Relaxed crystal structures

TiCo7 (Fm-3m), relaxed in PBEsol:
{"group": "Fm-3m", "cell": {"a": 7.015}, "sites": [["Ti", "4a", 0, 0, 0], ["Co", "4b", 0.5, 0.5, 0.5], ["Co", "24d", 0, 0.25, 0.25]]}
